Monoclinic Sb3AsSe8 from first principles

Sb3AsSe8 was derived from AsSe2 (C2/m; itself a constructed crystal) by replacing 75% of the As by Sb in an ordered pattern.

How was it computed?
We optimised the atoms and lattice with plane-wave r2SCAN+D3(BJ) in VASP, keeping the symmetry. We then ran the hybrid HSE06+D3(BJ) (VASP) on the result. For comparison we relaxed it with rev-vdW-DF2 (VASP).

Computing times, on virtual CPUs of a shared Intel Xeon server
Method | k-points | One run
r2SCAN+D3(BJ) (VASP) | 6×6×6 | 2.8 min on 16 CPUs
rev-vdW-DF2 (VASP) | 6×6×6 | 3.2 min on 12 CPUs
r2SCAN (VASP) | 6×6×6 | 4.4 min on 6 CPUs
TASK (VASP) | 6×6×6 | 5.4 min on 8 CPUs
HSE06+D3(BJ) (VASP) | 4×4×4 | 30 min on 16 CPUs
One run is the wall time to compute the 12-atom cell from scratch, at fixed geometry with those k-points, plus any analysis of its bands, orbitals and charges, which differs between methods.

Spin-orbit coupling is left out of the properties listed below, though the crystal holds Sb.

What does the calculation predict?
Method | Band gap (eV) | Formation energy (eV/atom) | Volume per atom (Å³) | Harmonic-mean electron mass (m_e)
r2SCAN+D3(BJ) | 0.69 | −0.194 | 26.74 | 0.316
HSE06+D3(BJ) | 1.03 | n/a | n/a | n/a
rev-vdW-DF2 | 0.32 | −0.177 | 26.41 | 0.265

In r2SCAN+D3(BJ) the gap is indirect; the valence edge is mainly Se p; the conduction edge is mainly Se p, As p and Sb p.

What is known of its stability?
At 0 K, the machine-learned potential PET-MAD-S 1.6+D3(BJ) finds it unstable, with imaginary vibration at the zone centre (down to 87i cm⁻¹). Its r2SCAN+D3(BJ) energy of mixing from AsSe2 and SbSe2 in the C2/m structure is +7 meV/atom.

Where are the atoms?
The crystal is monoclinic (Cm). Its primitive cell in extended XYZ format, in Å:
12
Lattice="0 -4.0009 0 -8.0706 2.0004 -0.1273 -1.018 2.0004 -9.9551" pbc="T T T"
Sb -2.003 -2 -5.809
Sb -7.003 2 -4.266
Sb -2.514 0 -0.775
As -6.559 0 -9.431
Se -4.413 -2 -1.591
Se -4.916 2 -8.54
Se -0.877 -2 -3.462
Se -8.143 2 -6.606
Se -5.512 0 -5.642
Se -3.498 0 -4.412
Se -2.032 0 -9.276
Se -7.063 0 -0.686